Relaxed structures from a DFT study of the etch step (*Si)GeCl3 + *Si-Cl → *Si-*Si + GeCl4(g), where the two that stay were already bonded before the step (GeCl4 leaving, with a neighbour's Cl; once the site has reacted with 2 Cl2) on Si0.5Ge0.5(100)-(2×1), with one Cl on each dimer atom

They can include metastable forms and reference structures, such as a clean host or a free molecule. Learned potentials proposed many of the starting structures, and made any amorphous part.

A slab (Cl8Ge27H16Si28), relaxed in r2SCAN+rVV10 with the first 32 atoms held:
79
Lattice="11.0667 0 0 0 11.0667 0 0 0 27.5" pbc="T T F"
H 3.596 0.844 6.008
H 9.13 0.837 6.006
H 4.704 1.918 6.013
H 10.255 1.961 6.027
H 0.814 3.578 6.035
H 6.37 3.603 6.013
H 1.926 4.693 6.019
H 7.489 4.716 6.039
H 9.122 6.337 6.039
H 3.593 6.368 6
H 4.722 7.494 6.027
H 10.248 7.492 6.04
H 0.82 9.111 6.042
H 6.348 9.117 6.04
H 1.931 10.231 6.012
H 7.464 10.232 6.009
Ge 2.767 0 6.954
Ge 8.3 0 6.954
Si 0 2.767 6.954
Ge 5.533 2.767 6.954
Ge 2.767 5.533 6.954
Si 8.3 5.533 6.954
Si 0 8.3 6.954
Si 5.533 8.3 6.954
Si 1.383 1.383 8.337
Ge 6.917 1.383 8.337
Si 4.15 4.15 8.337
Ge 9.683 4.15 8.337
Si 1.383 6.917 8.337
Si 6.917 6.917 8.337
Ge 4.15 9.683 8.337
Ge 9.683 9.683 8.337
Si 5.522 0.006 9.702
Si 2.729 2.801 9.668
Si 0.073 5.489 9.68
Ge 5.55 5.528 9.715
Si 8.249 8.311 9.674
Ge 0.005 0.03 9.752
Ge 8.328 2.755 9.803
Ge 2.746 8.279 9.758
Ge 9.681 6.88 10.912
Ge 4.101 1.398 11.018
Si 1.386 4.107 11.128
Si 6.949 4.202 11.106
Si 1.365 9.687 11.095
Ge 6.874 9.699 11.119
Si 9.729 1.38 11.205
Ge 4.187 6.905 11.206
Ge 5.529 2.812 12.4
Si 8.335 5.622 12.388
Ge 10.972 8.277 12.379
Si 2.737 11.055 12.398
Si 0.055 2.726 12.56
Ge 2.767 5.47 12.593
Si 5.563 8.316 12.606
Ge 8.333 11.041 12.588
Ge 9.678 4.21 13.806
Si 7.241 7.149 13.826
Si 4.084 9.741 13.822
Si 1.368 1.22 13.891
Ge 6.863 1.437 13.903
Ge 1.307 6.947 13.866
Si 9.456 9.352 13.87
Ge 4.285 4.162 14.022
Si 5.078 0.384 15.069
Ge 7.79 3.378 15.106
Si 6.22 5.307 15.102
Ge 2.196 8.86 15.07
Si 0.265 10.432 15.05
Ge 3.326 2.104 15.175
Si 10.957 5.625 15.219
Cl 9.732 6.773 16.417
Cl 1.034 4.475 16.46
Cl 5.664 10.821 16.932
Cl 5.737 5.767 17.042
Cl 10.922 10.999 16.98
Cl 8.366 2.94 17.147
Cl 2.675 8.343 17.118
Cl 3.07 2.219 17.328

A slab (Cl8Ge27H16Si28), relaxed in r2SCAN+rVV10 with the first 32 atoms held:
79
Lattice="11.0667 0 0 0 11.0667 0 0 0 27.5" pbc="T T F"
H 3.596 0.844 6.008
H 9.13 0.837 6.005
H 4.705 1.918 6.013
H 10.255 1.961 6.027
H 0.814 3.578 6.035
H 6.37 3.603 6.013
H 1.926 4.693 6.019
H 7.489 4.716 6.039
H 9.122 6.337 6.039
H 3.593 6.367 6
H 4.722 7.495 6.027
H 10.248 7.492 6.04
H 0.82 9.111 6.042
H 6.348 9.117 6.04
H 1.931 10.231 6.012
H 7.464 10.232 6.009
Ge 2.767 0 6.954
Ge 8.3 0 6.954
Si 0 2.767 6.954
Ge 5.533 2.767 6.954
Ge 2.767 5.533 6.954
Si 8.3 5.533 6.954
Si 0 8.3 6.954
Si 5.533 8.3 6.954
Si 1.383 1.383 8.337
Ge 6.917 1.383 8.337
Si 4.15 4.15 8.337
Ge 9.683 4.15 8.337
Si 1.383 6.917 8.337
Si 6.917 6.917 8.337
Ge 4.15 9.683 8.337
Ge 9.683 9.683 8.337
Si 2.729 2.803 9.675
Si 0.058 5.501 9.706
Ge 5.545 5.523 9.709
Ge 2.731 8.284 9.727
Si 8.255 8.305 9.675
Si 5.551 11.05 9.719
Ge 0.008 0.034 9.754
Ge 8.319 2.772 9.781
Ge 4.113 1.382 11.002
Ge 9.652 6.894 10.966
Si 1.374 4.111 11.148
Si 6.938 4.193 11.104
Si 1.383 9.686 11.087
Si 9.735 1.433 11.171
Ge 4.123 6.882 11.154
Ge 6.912 9.655 11.163
Ge 5.533 2.784 12.388
Si 8.312 5.587 12.414
Ge 11.024 8.255 12.404
Si 2.746 11.062 12.385
Si 5.452 8.28 12.541
Ge 8.379 0.032 12.568
Si 0.051 2.733 12.587
Ge 2.74 5.478 12.617
Si 10.154 9.993 13.718
Si 6.867 6.871 13.782
Si 4.073 9.729 13.804
Si 1.389 1.207 13.892
Ge 6.878 1.422 13.898
Ge 9.664 4.219 13.858
Ge 1.33 6.986 13.948
Ge 4.212 4.063 14.007
Cl 7.862 8.337 14.934
Si 5.108 0.341 15.043
Ge 3.337 2.036 15.14
Ge 7.779 3.327 15.138
Si 6.055 5.099 15.149
Ge 2.193 8.954 15.121
Si 11.009 5.59 15.271
Si 0.433 10.698 15.44
Cl 1.177 4.324 16.303
Cl 9.947 6.584 16.709
Cl 5.692 10.799 16.911
Cl 5.666 5.699 17.065
Cl 2.843 8.28 17.088
Cl 8.362 2.851 17.165
Cl 3.086 2.104 17.301
